Relaxed structures from a DFT study of B on C's site at the 90° Shockley partial in C (Fd-3m)

They can include metastable forms and reference structures, such as a clean host or a free molecule. Learned potentials proposed many of the starting structures, and made any amorphous part.

The defect in the dipole's cell (BC575, net moment 1 μB), relaxed in r2SCAN:
576
Lattice="12.3639 -12.4029 0.0097 13.8274 12.4029 -0.0127 0 0 10.0687" pbc="T T T"
C 12.919 -10.569 0.013
C 14.332 -10.037 0.015
C 9.906 -8.525 0.01
C 14.275 -8.493 0.011
C 11.359 -7.994 0.011
C 15.699 -7.96 0.009
C 6.917 -6.463 0.011
C 11.337 -6.441 0.009
C 15.688 -6.434 0.008
C 12.797 -5.925 0.009
C 12.819 -4.38 0.009
C 17.149 -4.408 0.009
C 14.285 -3.873 0.008
C 18.596 -3.924 0.019
C 5.401 -3.848 0.003
C 9.897 -3.843 0.006
C 18.638 -2.394 0.034
C 9.96 -2.289 0.009
C 14.354 -2.331 0.008
C 2.358 -1.814 0.013
C 11.479 -1.79 0.008
C 15.825 -1.833 0.005
C 2.193 -0.247 0.03
C 11.63 -0.245 0.018
C 0.703 0.264 0.012
C 4.979 0.317 0.045
C 13.116 0.26 0.007
C 13.255 1.806 0.007
C 22.363 1.76 0.002
C 4.832 1.893 0.006
C 8.998 1.929 0.018
C 19.248 2.235 0.037
C 14.744 2.314 0.004
C 23.802 2.327 0.001
C 10.432 2.376 0.007
C 19.261 3.817 0.016
C 10.487 3.9 0.005
C 14.817 3.86 0.003
C 11.934 4.394 0.003
C 16.301 4.366 0.004
C 20.752 4.35 0.004
C 7.639 5.946 -0.003
C 11.956 5.925 0.001
C 16.318 5.923 0.001
C 9.082 6.432 0.011
C 13.401 6.44 -0.001
C 17.788 6.444 0.002
C 9.078 7.94 0.022
C 13.383 7.981 -0.004
C 17.767 8.01 -0.003
C 10.503 8.459 -0.005
C 14.821 8.506 -0.004
C 14.755 10.052 -0.005
C 20.079 -1.935 0.111
C 8.776 0.446 0.174
C 20.399 -0.452 0.421
C 7.273 0.457 0.843
C 21.897 -0.447 1.091
C 6.946 1.944 1.139
C 7.662 -3.814 1.234
C 7.674 -2.233 1.203
C 9.264 -1.74 1.25
C 18.085 -0.32 1.246
C 24.735 0.244 1.242
C 8.327 2.474 1.248
C 5.481 4.459 1.231
C 12.59 10.032 1.248
C 13.851 12.137 1.25
C 10.745 -10.588 1.266
C 12.171 -10.052 1.27
C 12.105 -8.505 1.269
C 16.424 -8.469 1.261
C 9.145 -8.027 1.268
C 13.542 -7.982 1.269
C 9.127 -6.451 1.264
C 13.524 -6.44 1.268
C 17.842 -6.439 1.255
C 19.285 -5.956 1.265
C 6.178 -5.938 1.269
C 10.601 -5.927 1.268
C 14.97 -5.925 1.267
C 19.293 -4.456 1.276
C 10.618 -4.366 1.267
C 14.992 -4.391 1.267
C 6.169 -4.347 1.259
C 20.724 -3.971 1.31
C 12.103 -3.861 1.269
C 16.445 -3.893 1.266
C 20.721 -2.475 1.345
C 16.505 -2.356 1.266
C 3.129 -2.32 1.273
C 12.171 -2.314 1.27
C 17.954 -1.88 1.274
C 22.118 -1.945 1.257
C 4.588 -1.761 1.282
C 13.662 -1.808 1.267
C 13.793 -0.263 1.263
C 4.434 -0.199 1.342
C 9.516 -0.19 1.312
C 15.283 0.242 1.253
C 2.889 0.293 1.302
C 10.974 0.282 1.285
C 19.897 1.699 1.334
C 11.103 1.83 1.27
C 15.444 1.787 1.26
C 2.71 1.855 1.267
C 21.532 2.218 1.267
C 12.567 2.329 1.267
C 16.973 2.282 1.262
C 4.099 2.404 1.259
C 17.029 3.839 1.263
C 21.49 3.818 1.259
C 12.637 3.871 1.263
C 8.347 3.959 1.258
C 18.526 4.342 1.274
C 9.786 4.423 1.262
C 14.103 4.38 1.261
C 9.801 5.933 1.266
C 14.126 5.925 1.259
C 18.531 5.926 1.264
C 11.238 6.438 1.26
C 15.586 6.442 1.259
C 11.226 7.964 1.258
C 15.565 7.995 1.256
C 12.649 8.491 1.254
C 17.02 8.528 1.257
C 14.001 10.567 1.251
C 19.543 0.156 1.471
C 7.37 -0.159 2.317
C 22.498 0.197 2.434
C 6.205 2.47 2.435
C 12.923 -10.568 2.529
C 14.334 -10.035 2.533
C 9.904 -8.528 2.525
C 14.275 -8.494 2.528
C 11.358 -7.996 2.526
C 15.699 -7.968 2.524
C 6.917 -6.464 2.526
C 11.337 -6.442 2.526
C 15.686 -6.442 2.524
C 8.39 -5.924 2.52
C 12.798 -5.926 2.526
C 17.124 -5.938 2.518
C 12.819 -4.381 2.526
C 17.138 -4.427 2.524
C 8.395 -4.34 2.511
C 18.577 -3.962 2.528
C 14.285 -3.873 2.525
C 5.432 -3.818 2.522
C 9.891 -3.836 2.526
C 18.596 -2.477 2.539
C 22.827 -2.408 2.521
C 9.944 -2.278 2.531
C 14.354 -2.331 2.524
C 5.389 -2.219 2.514
C 2.351 -1.816 2.526
C 11.472 -1.786 2.534
C 15.819 -1.833 2.522
C 7.02 -1.698 2.451
C 15.943 -0.284 2.511
C 24.038 -0.294 2.476
C 2.187 -0.246 2.536
C 11.622 -0.243 2.549
C 17.402 0.189 2.485
C 0.708 0.264 2.518
C 13.117 0.261 2.535
C 17.656 1.741 2.54
C 13.257 1.806 2.526
C 22.337 1.76 2.497
C 4.807 1.942 2.525
C 8.966 1.877 2.517
C 14.747 2.314 2.522
C 23.795 2.32 2.507
C 10.417 2.352 2.525
C 19.26 3.816 2.549
C 10.479 3.889 2.521
C 14.818 3.86 2.52
C 6.202 3.966 2.472
C 20.754 4.348 2.523
C 11.931 4.387 2.52
C 16.303 4.367 2.52
C 7.632 4.454 2.509
C 11.954 5.921 2.518
C 16.321 5.927 2.517
C 7.639 5.953 2.519
C 9.083 6.434 2.528
C 13.4 6.437 2.517
C 17.795 6.452 2.518
C 9.08 7.939 2.541
C 13.382 7.979 2.513
C 17.777 8.027 2.514
C 10.502 8.465 2.52
C 14.819 8.504 2.513
C 14.752 10.05 2.51
C 11.851 10.545 2.502
C 19.978 -1.948 2.64
C 8.823 0.317 2.554
C 19.248 2.234 2.58
C 5.028 0.445 2.697
C 19.651 -0.46 2.934
C 6.52 0.453 3.376
C 18.146 -0.447 3.62
C 21.953 -0.319 3.724
C 24.734 0.245 3.748
C 6.848 1.932 3.67
C 10.738 -10.59 3.779
C 12.168 -10.054 3.785
C 12.103 -8.507 3.786
C 16.422 -8.464 3.788
C 9.156 -8.01 3.785
C 13.541 -7.983 3.786
C 9.135 -6.443 3.78
C 13.523 -6.442 3.785
C 17.844 -6.438 3.775
C 6.177 -5.939 3.784
C 10.605 -5.922 3.783
C 14.968 -5.928 3.784
C 19.286 -5.95 3.787
C 6.169 -4.35 3.778
C 10.621 -4.365 3.783
C 14.99 -4.396 3.784
C 19.293 -4.447 3.795
C 20.729 -3.962 3.813
C 12.106 -3.86 3.784
C 16.437 -3.903 3.783
C 7.657 -3.815 3.769
C 20.72 -2.456 3.843
C 16.492 -2.378 3.783
C 3.119 -2.329 3.78
C 12.177 -2.315 3.786
C 7.666 -2.23 3.752
C 17.926 -1.93 3.771
C 22.095 -1.897 3.77
C 4.556 -1.762 3.778
C 13.667 -1.807 3.784
C 9.225 -1.741 3.81
C 13.803 -0.262 3.787
C 4.285 -0.192 3.839
C 15.289 0.244 3.775
C 2.839 0.287 3.805
C 10.926 0.288 3.82
C 20.128 1.726 3.848
C 11.094 1.831 3.789
C 15.442 1.789 3.782
C 2.705 1.859 3.785
C 12.566 2.327 3.783
C 16.961 2.289 3.78
C 21.583 2.292 3.786
C 4.098 2.419 3.786
C 8.291 2.393 3.759
C 17.025 3.844 3.78
C 21.523 3.849 3.778
C 8.329 3.922 3.767
C 12.637 3.87 3.78
C 9.777 4.405 3.777
C 14.103 4.378 3.778
C 18.522 4.353 3.789
C 5.484 4.455 3.752
C 9.796 5.922 3.781
C 14.126 5.923 3.776
C 18.53 5.929 3.779
C 11.237 6.43 3.776
C 15.585 6.44 3.775
C 11.226 7.956 3.773
C 15.564 7.992 3.772
C 12.65 8.49 3.77
C 17.015 8.524 3.771
C 12.593 10.034 3.764
C 14.005 10.567 3.766
C 13.857 12.137 3.757
C 9.37 -0.195 3.859
C 20.507 0.173 3.966
C 6.427 -0.178 4.83
C 12.919 -10.569 5.048
C 9.908 -8.524 5.044
C 14.275 -8.492 5.046
C 11.36 -7.993 5.045
C 15.699 -7.96 5.043
C 6.919 -6.462 5.044
C 11.338 -6.44 5.043
C 15.688 -6.434 5.042
C 8.393 -5.927 5.037
C 12.798 -5.925 5.044
C 17.13 -5.928 5.037
C 12.82 -4.379 5.044
C 17.149 -4.408 5.042
C 8.4 -4.349 5.027
C 14.288 -3.872 5.043
C 5.401 -3.848 5.037
C 9.897 -3.843 5.04
C 22.83 -2.424 5.025
C 5.341 -2.292 5.027
C 9.961 -2.288 5.043
C 14.359 -2.328 5.042
C 2.359 -1.814 5.048
C 11.48 -1.79 5.043
C 15.832 -1.831 5.037
C 6.796 -1.724 4.962
C 15.998 -0.288 5.008
C 24.087 -0.289 5.007
C 17.548 0.197 4.972
C 22.642 0.189 4.969
C 0.703 0.264 5.048
C 13.12 0.26 5.042
C 17.697 1.744 5.012
C 13.257 1.805 5.042
C 22.367 1.761 5.035
C 4.832 1.893 5.041
C 14.747 2.313 5.039
C 23.804 2.329 5.035
C 10.432 2.376 5.041
C 6.206 2.45 4.967
C 19.265 3.821 5.043
C 10.487 3.9 5.039
C 14.818 3.859 5.038
C 6.197 3.956 5.001
C 7.631 4.443 5.023
C 11.934 4.394 5.037
C 16.302 4.365 5.038
C 20.754 4.353 5.036
C 7.639 5.946 5.031
C 11.956 5.925 5.036
C 16.318 5.922 5.036
C 9.083 6.43 5.04
C 13.401 6.44 5.034
C 17.788 6.444 5.037
C 9.08 7.936 5.05
C 13.383 7.981 5.031
C 17.767 8.01 5.031
C 10.505 8.458 5.026
C 14.821 8.506 5.031
C 14.756 10.053 5.03
C 11.857 10.541 5.018
C 14.332 -10.037 5.05
C 18.596 -3.924 5.053
C 18.636 -2.395 5.061
C 20.079 -1.939 5.136
C 2.193 -0.246 5.065
C 11.632 -0.245 5.054
C 4.979 0.317 5.08
C 8.998 1.929 5.052
C 19.258 2.243 5.058
C 8.776 0.446 5.209
C 20.409 -0.453 5.396
C 7.273 0.458 5.877
C 21.898 -0.454 6.103
C 7.674 -2.233 6.238
C 6.946 1.944 6.173
C 10.743 -10.588 6.301
C 12.17 -10.052 6.305
C 12.104 -8.505 6.303
C 16.424 -8.469 6.296
C 9.145 -8.026 6.302
C 13.542 -7.981 6.304
C 9.127 -6.45 6.299
C 13.524 -6.439 6.302
C 17.842 -6.438 6.289
C 19.284 -5.955 6.3
C 6.178 -5.938 6.303
C 10.602 -5.926 6.302
C 14.971 -5.923 6.301
C 19.293 -4.455 6.31
C 10.618 -4.366 6.302
C 14.995 -4.389 6.301
C 6.169 -4.347 6.293
C 20.73 -3.983 6.332
C 12.104 -3.86 6.303
C 16.448 -3.89 6.301
C 7.662 -3.814 6.268
C 16.513 -2.351 6.299
C 3.128 -2.321 6.308
C 12.174 -2.314 6.304
C 22.121 -1.951 6.281
C 17.967 -1.872 6.307
C 4.588 -1.761 6.316
C 13.666 -1.807 6.301
C 9.264 -1.74 6.284
C 13.803 -0.264 6.296
C 18.119 -0.312 6.272
C 9.517 -0.19 6.347
C 15.307 0.243 6.281
C 24.734 0.244 6.278
C 2.889 0.293 6.337
C 10.975 0.282 6.319
C 19.904 1.712 6.344
C 11.103 1.831 6.304
C 15.453 1.786 6.293
C 2.71 1.856 6.302
C 21.53 2.222 6.296
C 12.568 2.329 6.301
C 16.981 2.279 6.292
C 4.098 2.404 6.293
C 8.327 2.474 6.283
C 17.032 3.837 6.295
C 21.491 3.82 6.292
C 12.638 3.871 6.297
C 8.347 3.959 6.292
C 18.528 4.341 6.305
C 9.786 4.423 6.296
C 14.104 4.379 6.296
C 5.481 4.459 6.265
C 9.801 5.933 6.299
C 14.126 5.925 6.293
C 18.532 5.925 6.297
C 11.238 6.438 6.294
C 15.586 6.442 6.293
C 11.226 7.964 6.291
C 15.565 7.995 6.291
C 12.649 8.491 6.288
C 17.02 8.528 6.291
C 12.59 10.032 6.282
C 14.001 10.567 6.286
C 13.85 12.137 6.286
C 20.73 -2.499 6.363
C 4.434 -0.199 6.377
C 19.582 0.186 6.432
C 7.37 -0.159 7.351
C 8.395 -4.34 7.545
C 5.389 -2.22 7.548
C 7.02 -1.698 7.485
C 15.952 -0.286 7.548
C 24.031 -0.297 7.513
C 17.443 0.204 7.531
C 22.476 0.194 7.469
C 22.326 1.757 7.532
C 23.79 2.318 7.542
C 6.204 2.47 7.469
C 6.202 3.966 7.506
C 7.632 4.454 7.543
C 13.382 7.98 7.548
C 17.778 8.027 7.548
C 14.818 8.504 7.548
C 14.752 10.05 7.545
C 11.849 10.544 7.537
C 12.922 -10.568 7.564
C 14.334 -10.035 7.567
C 9.901 -8.53 7.559
C 14.275 -8.493 7.562
C 11.357 -7.997 7.56
C 15.7 -7.967 7.559
C 6.917 -6.464 7.561
C 11.337 -6.443 7.56
C 15.687 -6.44 7.558
C 8.39 -5.924 7.554
C 12.798 -5.926 7.56
C 17.125 -5.936 7.553
C 12.82 -4.381 7.56
C 17.141 -4.423 7.559
C 18.579 -3.953 7.565
C 14.287 -3.872 7.559
C 5.432 -3.818 7.557
C 9.891 -3.836 7.56
C 18.613 -2.457 7.571
C 22.827 -2.409 7.553
C 9.944 -2.278 7.565
C 14.357 -2.331 7.558
C 20.024 -1.987 7.638
C 2.35 -1.816 7.561
C 11.473 -1.786 7.567
C 15.827 -1.831 7.557
C 2.187 -0.246 7.571
C 11.624 -0.243 7.582
C 0.707 0.264 7.553
C 8.823 0.317 7.588
C 13.122 0.261 7.567
C 17.67 1.748 7.575
C 13.259 1.806 7.559
C 4.807 1.942 7.559
C 8.966 1.878 7.551
C 19.25 2.235 7.609
C 14.75 2.313 7.554
C 10.417 2.353 7.559
C 19.262 3.815 7.582
C 10.479 3.89 7.556
C 14.82 3.859 7.553
C 20.753 4.348 7.557
C 11.931 4.388 7.555
C 16.305 4.366 7.553
C 11.954 5.922 7.553
C 16.321 5.926 7.551
C 7.639 5.954 7.554
C 9.084 6.433 7.563
C 13.4 6.438 7.551
C 17.796 6.45 7.553
C 9.082 7.937 7.574
C 10.502 8.464 7.554
C 5.028 0.445 7.731
B 19.81 -0.472 7.84
C 6.52 0.453 8.41
C 6.848 1.933 8.704
C 10.735 -10.591 8.814
C 12.166 -10.055 8.82
C 12.102 -8.507 8.82
C 16.422 -8.464 8.822
C 9.154 -8.011 8.819
C 13.54 -7.983 8.82
C 9.134 -6.444 8.815
C 13.523 -6.442 8.819
C 17.844 -6.438 8.809
C 6.177 -5.94 8.819
C 10.604 -5.923 8.817
C 14.968 -5.928 8.818
C 19.286 -5.949 8.821
C 6.169 -4.351 8.813
C 10.62 -4.366 8.817
C 14.99 -4.396 8.819
C 19.294 -4.445 8.831
C 12.106 -3.86 8.818
C 16.439 -3.902 8.818
C 7.657 -3.815 8.803
C 16.492 -2.379 8.82
C 3.119 -2.33 8.814
C 12.176 -2.315 8.82
C 7.666 -2.23 8.786
C 17.94 -1.913 8.819
C 22.094 -1.902 8.809
C 4.556 -1.762 8.812
C 13.668 -1.807 8.817
C 9.225 -1.741 8.844
C 18.03 -0.43 8.752
C 13.801 -0.262 8.819
C 21.936 -0.335 8.766
C 15.289 0.245 8.81
C 24.727 0.244 8.783
C 2.839 0.287 8.839
C 11.094 1.831 8.823
C 15.443 1.79 8.816
C 2.705 1.859 8.819
C 12.566 2.327 8.816
C 16.962 2.291 8.816
C 21.576 2.29 8.824
C 4.098 2.419 8.82
C 8.291 2.393 8.793
C 17.025 3.844 8.815
C 21.52 3.847 8.814
C 8.329 3.922 8.801
C 12.637 3.87 8.814
C 18.522 4.35 8.825
C 9.776 4.406 8.812
C 14.104 4.378 8.812
C 5.484 4.455 8.786
C 9.795 5.924 8.817
C 14.126 5.923 8.81
C 18.53 5.928 8.815
C 11.236 6.431 8.811
C 15.585 6.44 8.809
C 11.225 7.957 8.808
C 15.564 7.992 8.806
C 12.649 8.49 8.805
C 17.015 8.523 8.806
C 12.591 10.034 8.799
C 14.003 10.567 8.801
C 13.855 12.136 8.792
C 20.731 -3.966 8.854
C 20.724 -2.467 8.876
C 4.285 -0.192 8.874
C 9.37 -0.195 8.892
C 10.926 0.288 8.853
C 20.114 1.728 8.899
C 20.446 0.201 9.076
C 6.427 -0.178 9.864
C 6.796 -1.724 9.996
C 24.081 -0.292 10.041
C 17.506 0.199 10.029
C 22.627 0.189 10.01
C 6.206 2.45 10.001
C 6.197 3.956 10.035
C 8.392 -5.928 10.071
C 17.13 -5.928 10.071
C 8.4 -4.349 10.062
C 22.827 -2.424 10.065
C 5.341 -2.292 10.061
C 15.966 -0.289 10.059
C 17.683 1.746 10.055
C 7.631 4.444 10.057
C 11.855 10.541 10.054
